Relaxed surfaces of YCoSi (P4/nmm)

Miller indices refer to the conventional cell with roughly a = 4.0 Å, c = 6.5 Å. A slab's termination, or an adsorbate's site, needn't be the most stable one. Unless it was free, the lattice is the bulk crystal's, which may come from another functional.

A (001) slab (8 Co, 8 Si and 8 Y atoms), relaxed in r2SCAN:
24
Lattice="5.6243 0 0 0 5.7398 0 0 0 25.9216" pbc="T T F"
Y 4.218 0 7.682
Y 1.406 2.87 7.682
Si 1.406 0 8.482
Si 4.218 2.87 8.482
Co 0 1.435 9.676
Co 2.812 1.435 9.676
Co 0 4.305 9.676
Co 2.812 4.305 9.676
Si 4.218 0 10.906
Si 1.406 2.87 10.906
Y 1.406 0 11.742
Y 4.218 2.87 11.742
Y 4.218 0 14.179
Y 1.406 2.87 14.179
Si 1.406 0 15.016
Si 4.218 2.87 15.016
Co 0 1.435 16.246
Co 2.812 1.435 16.246
Co 0 4.305 16.246
Co 2.812 4.305 16.246
Si 4.218 0 17.44
Si 1.406 2.87 17.44
Y 1.406 0 18.24
Y 4.218 2.87 18.24
